Relaxed structures from a DFT study of interstitial Cl in amorphous Ga-Zn oxide (Ga:Zn = 5:1)

They can include metastable forms and reference structures, such as a clean host or a free molecule. Learned potentials proposed many of the starting structures, and made any amorphous part.

A periodic cell (ClGa60O102Zn12, charge -1), relaxed in r2SCAN:
175
Lattice="12.8299 0 0 0 12.8299 0 0 0 12.8299" pbc="T T T"
O 12.772 9.241 0.012
Ga 5.64 3.709 0.145
Ga 1.141 7.617 0.09
O 9.478 8.629 0.125
O 10.048 12.39 0.066
O 12.14 6.77 0.173
O 0.047 4.03 0.333
Ga 5.526 6.954 0.415
O 3.689 0.704 0.61
O 2.996 3.282 0.626
Ga 11.187 8.323 0.554
O 0.087 11.775 0.686
Ga 0.305 2.251 0.818
O 4.793 5.267 0.769
O 4.181 8.129 0.846
Ga 3.703 11.796 1.011
O 11.452 1.588 1.147
Ga 8.825 4.194 1.139
Ga 2.969 5.059 1.116
Ga 11.598 5.184 1.071
Ga 7.225 1.368 1.194
O 5.468 11.154 1.173
Ga 8.82 11.453 1.311
O 8.856 2.314 1.415
O 5.799 2.489 1.506
Ga 8.321 8.359 1.508
Ga 11.537 12.588 1.566
O 6.745 7.366 1.689
Ga 3.284 1.921 1.849
Zn 0.789 10.113 1.786
O 2.673 10.554 1.783
O 1.578 7.985 1.926
O 7.562 12.653 2.114
O 7.92 10.027 2.217
O 1.43 1.735 2.254
O 10.463 4.361 2.361
O 7.607 4.616 2.373
O 11.274 8.666 2.382
O 10.342 11.421 2.442
Zn 3.469 8.881 2.503
O 9.032 6.967 2.56
Zn 10.334 2.336 2.807
O 2.348 5.167 2.844
O 12.314 5.981 2.771
Ga 6.462 11.124 2.862
Ga 1.185 6.631 3.118
Zn 6.284 3.46 3.241
Ga 7.273 6.231 3.174
O 12.244 0.219 3.358
O 3.861 2.485 3.47
Ga 10.528 7.407 3.473
O 4.607 12.416 3.528
O 12.805 10.3 3.552
O 5.31 9.818 3.722
Ga 10.959 10.2 3.698
Ga 0.993 0.978 3.94
Ga 11.55 4.747 3.992
O 5.858 5.154 4.003
O 11.672 2.918 4.145
O 9.553 0.983 4.179
O 6.488 1.796 4.223
Zn 2.42 3.737 4.194
O 2.757 9.705 4.283
Ga 4.76 1.176 4.43
O 4.178 7.361 4.493
Ga 7.835 0.633 4.639
O 7.213 7.41 4.639
O 9.966 8.881 4.585
Ga 4.09 11.001 4.581
O 7.196 11.72 4.579
Ga 11.091 0.245 4.797
Ga 1.19 10.674 4.789
O 1.924 12.368 4.774
O 10.689 6.201 4.858
O 1.329 7.114 4.851
Ga 5.671 8.499 5.043
O 1.419 2.363 5.09
Ga 4.672 5.729 5.197
Cl 8.904 3.766 5.271
O 0.108 4.757 5.441
O 10.944 11.336 5.395
Ga 2.69 8.248 5.557
Ga 8.477 8.44 5.603
O 3.51 4.395 5.728
Ga 12.556 2.899 5.791
O 12.334 0.925 6
O 6.984 9.42 6.06
O 4.064 1.376 6.157
O 1.263 9.639 6.297
Ga 7.163 11.33 6.43
O 4.234 11.418 6.372
Ga 1.077 5.941 6.502
O 4.367 8.802 6.521
O 7.5 0.433 6.556
Ga 10.872 6.709 6.595
Zn 2.783 12.756 6.599
Ga 4.222 3.075 6.796
O 5.336 6.114 6.972
O 2.496 7.069 7.048
O 9.441 7.768 7.035
O 6.102 3.27 7.055
O 12.554 7.197 7.219
O 8.784 10.655 7.203
Ga 10.499 11.193 7.192
O 11.453 3.041 7.319
Ga 9.719 3.948 7.366
Ga 7.242 1.877 7.633
O 8.273 5.348 7.641
Ga 0.196 8.937 7.567
Ga 6.553 4.969 7.744
Ga 12.572 0.494 7.772
O 1.271 12.235 7.766
Ga 4.141 7.226 7.926
Ga 4.625 10.187 7.86
O 1.199 4.653 7.967
O 10.69 5.489 7.979
O 11.496 9.882 8.075
O 6.36 10.847 8.15
O 8.846 2.533 8.211
O 10.906 12.691 8.201
Ga 7.807 9.703 8.537
O 3.817 3.338 8.591
Zn 12.6 3.528 8.811
Ga 9.037 6.712 8.752
O 7.517 7.915 8.969
O 4.562 8.646 9.045
O 1.232 9.2 9.065
Ga 1.682 10.964 9.068
O 3.516 11.23 9.098
O 0.223 1.6 9.178
Ga 2.58 4.686 9.172
Zn 9.893 1.252 9.281
O 6.321 1.594 9.284
O 3.504 6.234 9.419
Zn 11.989 6.302 9.418
O 6.253 4.619 9.576
O 10.552 7.58 9.641
Ga 5.265 3.066 9.733
Ga 10.648 9.365 9.704
O 8.96 10.063 9.913
Zn 2.2 7.642 9.981
O 8.717 12.755 10.132
Zn 6.017 8.103 10.232
O 8.96 5.419 10.271
O 11.954 4.479 10.417
O 0.76 6.433 10.41
Ga 1.131 0.778 10.53
O 3.028 0.939 10.477
O 0.869 11.751 10.587
Ga 3.966 12.175 10.643
Ga 7.094 0.582 10.662
O 2.031 3.813 10.73
O 10.101 2.388 10.888
Ga 10.218 4.209 11.015
Ga 7.294 5.303 11.003
O 11.127 10.602 11.02
O 5.76 12.19 11.035
Ga 9.373 11.403 11.253
O 4.762 2.958 11.484
Ga 0.738 4.932 11.564
O 6.283 6.727 11.569
O 5.527 9.357 11.639
O 2.245 8.533 11.688
Ga 2.929 2.433 11.76
Ga 12.696 10.889 11.937
O 1.156 1.643 12.131
O 3.439 11.118 12.063
O 7.537 1.302 12.239
Ga 3.772 9.281 12.269
Ga 6.218 10.891 12.334
Zn 9.672 1.491 12.527
O 7.341 4.214 12.469
O 8.007 10.99 12.458
O 1.93 5.921 12.745
O 10.077 4.807 12.751

A periodic cell (ClGa60O102Zn12, charge -1), relaxed in HSE06:
175
Lattice="12.8299 0 0 0 12.8299 0 0 0 12.8299" pbc="T T T"
O 12.77 9.248 0.041
Ga 5.65 3.703 0.137
Ga 1.14 7.605 0.105
O 10.035 12.387 0.069
O 12.142 6.778 0.193
O 9.492 8.631 0.165
O 0.035 4.011 0.298
Ga 5.524 6.948 0.404
O 3.69 0.687 0.621
O 2.995 3.269 0.616
Ga 11.195 8.318 0.599
O 4.792 5.261 0.737
O 0.066 11.786 0.676
Ga 0.296 2.24 0.798
O 4.191 8.133 0.827
Ga 3.709 11.782 1.005
O 11.448 1.584 1.143
Ga 8.836 4.205 1.148
Ga 2.979 5.044 1.106
Ga 11.62 5.173 1.071
Ga 7.233 1.375 1.197
O 5.469 11.15 1.172
Ga 8.809 11.453 1.311
O 8.857 2.326 1.416
O 5.816 2.498 1.503
Ga 8.297 8.369 1.509
Ga 11.522 12.59 1.564
O 6.733 7.367 1.68
Ga 3.256 1.906 1.837
Zn 0.783 10.138 1.78
O 2.665 10.561 1.784
O 1.597 7.963 1.931
O 7.556 12.654 2.106
O 1.411 1.726 2.24
O 7.905 10.035 2.212
O 10.461 4.382 2.359
O 7.609 4.634 2.368
O 11.29 8.638 2.428
O 10.338 11.411 2.433
Zn 3.445 8.88 2.479
O 8.996 6.989 2.575
O 12.417 5.871 2.733
Zn 10.33 2.352 2.812
O 2.419 5.16 2.846
Ga 6.455 11.134 2.868
Ga 1.227 6.596 3.114
Zn 6.301 3.465 3.237
Ga 7.25 6.242 3.173
O 12.222 0.233 3.359
O 3.85 2.449 3.453
Ga 10.448 7.457 3.512
O 12.801 10.326 3.546
O 4.62 12.4 3.547
O 5.319 9.818 3.732
Ga 10.961 10.22 3.71
Ga 0.978 0.981 3.931
Ga 11.575 4.761 3.979
O 5.861 5.156 4.004
O 9.543 0.996 4.2
O 6.486 1.8 4.229
O 11.651 2.935 4.157
Zn 2.454 3.719 4.194
O 2.763 9.706 4.284
Ga 4.762 1.169 4.423
O 4.184 7.355 4.509
O 7.201 7.417 4.648
O 9.918 8.93 4.588
Ga 4.103 10.986 4.592
O 7.196 11.73 4.585
Ga 7.829 0.641 4.655
Ga 11.085 0.263 4.805
O 10.743 6.237 4.834
O 1.349 7.09 4.844
Ga 1.199 10.672 4.777
O 1.903 12.375 4.769
Ga 5.663 8.501 5.048
O 1.397 2.371 5.067
Ga 4.681 5.727 5.203
Cl 8.917 3.813 5.279
O 10.937 11.353 5.396
O 0.093 4.761 5.462
Ga 2.689 8.242 5.55
Ga 8.454 8.451 5.62
O 3.539 4.378 5.726
Ga 12.546 2.908 5.788
O 12.327 0.935 6.007
O 4.062 1.379 6.146
O 6.97 9.428 6.068
O 1.245 9.627 6.271
Ga 7.165 11.334 6.43
O 4.22 11.411 6.377
Ga 1.072 5.946 6.504
O 4.359 8.805 6.519
O 7.491 0.436 6.563
Ga 10.878 6.704 6.588
Zn 2.777 12.754 6.583
Ga 4.237 3.066 6.801
O 5.334 6.107 6.982
O 2.497 7.068 7.041
O 9.439 7.75 7.014
O 6.109 3.266 7.074
O 12.553 7.205 7.21
O 8.784 10.654 7.197
Ga 10.498 11.194 7.188
O 11.457 3.046 7.323
Ga 9.726 3.947 7.37
Ga 7.247 1.874 7.645
Ga 0.193 8.941 7.556
O 8.27 5.343 7.663
Ga 12.574 0.488 7.772
Ga 6.553 4.968 7.755
O 1.27 12.229 7.77
Ga 4.135 7.229 7.92
Ga 4.629 10.185 7.859
O 1.206 4.658 7.97
O 10.687 5.492 7.966
O 11.491 9.881 8.068
O 6.362 10.852 8.145
O 8.855 2.524 8.199
O 10.91 12.686 8.196
Ga 7.808 9.719 8.537
O 3.831 3.34 8.592
Ga 9.038 6.715 8.746
Zn 12.614 3.517 8.811
O 7.536 7.934 8.967
O 4.582 8.641 9.029
O 1.232 9.205 9.046
Ga 1.685 10.965 9.071
O 3.517 11.219 9.107
O 0.23 1.584 9.179
Ga 2.59 4.684 9.164
Zn 9.891 1.25 9.286
O 6.334 1.601 9.297
O 3.487 6.243 9.41
Zn 11.969 6.296 9.43
O 6.256 4.62 9.585
O 10.546 7.591 9.623
Ga 5.275 3.068 9.737
Ga 10.644 9.372 9.696
O 8.966 10.079 9.904
Zn 2.171 7.636 9.985
Zn 6.029 8.104 10.228
O 8.718 12.759 10.151
O 8.969 5.423 10.277
O 11.949 4.475 10.407
O 0.738 6.433 10.427
Ga 1.135 0.764 10.53
O 3.028 0.927 10.483
O 0.867 11.741 10.592
Ga 3.97 12.168 10.645
Ga 7.094 0.58 10.672
O 2.037 3.818 10.721
O 10.102 2.392 10.891
Ga 10.222 4.208 11.022
Ga 7.305 5.306 11.005
O 11.124 10.594 11.02
O 5.76 12.191 11.04
Ga 9.372 11.401 11.26
O 4.761 2.956 11.481
Ga 0.739 4.925 11.557
O 6.298 6.731 11.568
O 5.524 9.365 11.625
Ga 2.927 2.438 11.747
O 2.239 8.519 11.697
Ga 12.685 10.883 11.941
O 1.161 1.64 12.12
O 3.447 11.106 12.06
O 7.533 1.302 12.245
Ga 3.772 9.271 12.25
Ga 6.216 10.887 12.335
Zn 9.665 1.493 12.527
O 7.344 4.217 12.464
O 8.004 10.982 12.457
O 10.085 4.805 12.754
O 1.917 5.905 12.758
